Relaxed crystal structures

NbVO5 (Pnma), relaxed in r2SCAN:
{"group": "Pnma", "cell": {"a": 7.664, "b": 6.799, "c": 7.93}, "sites": [["Nb", "4c", 0.1524, 0.25, 0.2451], ["V", "4c", 0.8784, 0.25, 0.8773], ["O", "8d", 0.1235, 0.5422, 0.2432], ["O", "4c", 0.7015, 0.25, 0.0095], ["O", "4c", 0.0561, 0.25, 1.0051], ["O", "4c", 0.3779, 0.25, 0.1892]]}

NbVO5 (Pmn21), relaxed in r2SCAN:
{"group": "Pmn2_1", "cell": {"a": 3.699, "b": 4.027, "c": 12.32}, "sites": [["Nb", "2a", 0, 0.9198, 0.097], ["V", "2a", 0, 0.899, 0.3911], ["O", "2a", 0, 0.4812, 0.0996], ["O", "2a", 0, 0.506, 0.3944], ["O", "2a", 0, 0.0102, 0.9228], ["O", "2a", 0, -0.0124, 0.2522], ["O", "2a", 0, 0.0044, 0.554]]}

NbVO5 (Cc), relaxed in r2SCAN:
{"group": "Cc", "cell": {"a": 12.34, "b": 4.784, "c": 5.517, "beta": 104.67}, "sites": [["Nb", "4a", 0.14, 0.2405, 0.225], ["V", "4a", 0.858, 0.7589, 0.7352], ["O", "4a", 0.9968, 0.1143, 0.2187], ["O", "4a", 0.1128, 0.4355, -0.0671], ["O", "4a", 0.893, 0.563, 0.9813], ["O", "4a", 0.3037, 0.4444, 0.3376], ["O", "4a", 0.7137, 0.58, 0.5983]]}
